Relaxed surfaces of Te2PtNi (R3m)

Miller indices refer to the conventional cell with roughly a = 3.9 Å, c = 19.7 Å. A slab's termination, or an adsorbate's site, needn't be the most stable one. Unless it was free, the lattice is the bulk crystal's, which may come from another functional.

A (0001) slab (2 Ni, 2 Pt and 4 Te atoms), relaxed in RPBE with the first 5 atoms held:
8
Lattice="3.8786 0 0 -1.9393 3.359 0 0 0 24.6115" pbc="T T F"
Te 0 0 5.821
Pt 0 2.239 7.212
Ni 1.939 1.12 8.575
Te 0 0 9.675
Te 0 2.239 12.436
Pt 1.939 1.12 13.838
Ni 0 0 15.204
Te 0 2.239 16.327

A (0001) slab with O added as an adsorbate (6 Ni, 1 O, 6 Pt and 12 Te atoms), relaxed in RPBE with the first 15 atoms held:
25
Lattice="0 6.718 0 -5.8179 3.359 0 0 0 24.6115" pbc="T T F"
Te -3.879 2.239 5.804
Te 0 2.239 5.804
Te -1.939 5.598 5.804
Ni 0 0 6.931
Ni -1.939 3.359 6.931
Ni -3.879 6.718 6.931
Pt -1.939 1.12 8.31
Pt -3.879 4.479 8.31
Pt 0 4.479 8.31
Te -3.879 2.239 9.675
Te 0 2.239 9.675
Te -1.939 5.598 9.675
Te 0 0 12.436
Te -1.939 3.359 12.436
Te -3.879 6.718 12.436
Ni -1.918 1.107 13.573
Ni -3.9 4.466 13.573
Ni 0 4.504 13.573
Pt -3.804 2.196 14.961
Pt 0 2.325 14.961
Pt -2.014 5.555 14.961
Te 0 0 16.132
Te -1.939 3.359 16.401
Te -3.879 6.718 16.401
O 0 0 17.974

A (0001) slab with O added as an adsorbate (6 Ni, 1 O, 6 Pt and 12 Te atoms), relaxed in RPBE with the first 15 atoms held:
25
Lattice="0 6.718 0 -5.8179 3.359 0 0 0 24.6115" pbc="T T F"
Te 0 0 5.821
Te -1.939 3.359 5.821
Te -3.879 6.718 5.821
Pt -3.879 2.239 7.212
Pt 0 2.239 7.212
Pt -1.939 5.598 7.212
Ni -1.939 1.12 8.575
Ni -3.879 4.479 8.575
Ni 0 4.479 8.575
Te 0 0 9.675
Te -1.939 3.359 9.675
Te -3.879 6.718 9.675
Te -3.879 2.239 12.436
Te 0 2.239 12.436
Te -1.939 5.598 12.436
Pt -1.939 1.131 13.83
Pt -3.889 4.473 13.83
Pt -5.809 7.832 13.83
Ni -5.811 3.364 15.205
Ni -1.94 3.35 15.205
Ni -3.888 6.723 15.204
Te -3.88 2.24 16.317
Te -0.001 2.24 16.317
Te -1.941 5.599 16.304
O -1.95 5.605 18.152

A (0001) slab with O added as an adsorbate (6 Ni, 1 O, 6 Pt and 12 Te atoms), relaxed in RPBE with the first 15 atoms held:
25
Lattice="0 6.718 0 -5.8179 3.359 0 0 0 24.6115" pbc="T T F"
Te 0 0 5.821
Te -1.939 3.359 5.821
Te -3.879 6.718 5.821
Pt -3.879 2.239 7.212
Pt 0 2.239 7.212
Pt -1.939 5.598 7.212
Ni -1.939 1.12 8.575
Ni -3.879 4.479 8.575
Ni 0 4.479 8.575
Te 0 0 9.675
Te -1.939 3.359 9.675
Te -3.879 6.718 9.675
Te -3.879 2.239 12.436
Te 0 2.239 12.436
Te -1.939 5.598 12.436
Pt -3.961 4.431 13.809
Pt -1.92 1.174 13.859
Pt -5.761 7.827 13.859
Ni -1.989 3.461 15.131
Ni -3.816 6.624 15.131
Ni -5.774 3.384 15.338
Te -0.066 2.373 16.218
Te -3.796 8.834 16.218
Te -2.46 5.298 16.75
O -0.805 6.253 17.022

A (0001) slab with OH added as an adsorbate (1 H, 6 Ni, 1 O, 6 Pt and 12 Te atoms), relaxed in RPBE with the first 15 atoms held:
26
Lattice="0 6.718 0 -5.8179 3.359 0 0 0 24.6115" pbc="T T F"
Te 0 0 5.821
Te -1.939 3.359 5.821
Te -3.879 6.718 5.821
Pt -3.879 2.239 7.212
Pt 0 2.239 7.212
Pt -1.939 5.598 7.212
Ni -1.939 1.12 8.575
Ni -3.879 4.479 8.575
Ni 0 4.479 8.575
Te 0 0 9.675
Te -1.939 3.359 9.675
Te -3.879 6.718 9.675
Te -3.879 2.239 12.436
Te 0 2.239 12.436
Te -1.939 5.598 12.436
Pt -1.939 1.129 13.833
Pt -3.89 4.475 13.83
Pt -5.806 7.834 13.83
Ni -1.939 3.314 15.221
Ni -5.784 3.378 15.233
Ni -3.915 6.738 15.234
Te -1.942 5.579 16.169
Te -3.876 2.239 16.365
Te -0.003 2.238 16.366
O -1.947 5.382 18.219
H -1.98 6.277 18.605

A (0001) slab with OH added as an adsorbate (1 H, 6 Ni, 1 O, 6 Pt and 12 Te atoms), relaxed in RPBE with the first 15 atoms held:
26
Lattice="0 6.718 0 -5.8179 3.359 0 0 0 24.6115" pbc="T T F"
Te -3.879 2.239 5.804
Te 0 2.239 5.804
Te -1.939 5.598 5.804
Ni 0 0 6.931
Ni -1.939 3.359 6.931
Ni -3.879 6.718 6.931
Pt -1.939 1.12 8.31
Pt -3.879 4.479 8.31
Pt 0 4.479 8.31
Te -3.879 2.239 9.675
Te 0 2.239 9.675
Te -1.939 5.598 9.675
Te 0 0 12.436
Te -1.939 3.359 12.436
Te -3.879 6.718 12.436
Ni -3.9 4.463 13.581
Ni 0 4.509 13.586
Ni -1.918 7.822 13.581
Pt -3.764 2.176 14.988
Pt 0 2.362 14.97
Pt -2.054 5.535 14.988
Te 0 0.01 15.988
Te -1.929 3.359 16.444
Te -3.889 6.718 16.444
O 0 0.259 18.036
H 0 6.094 18.45
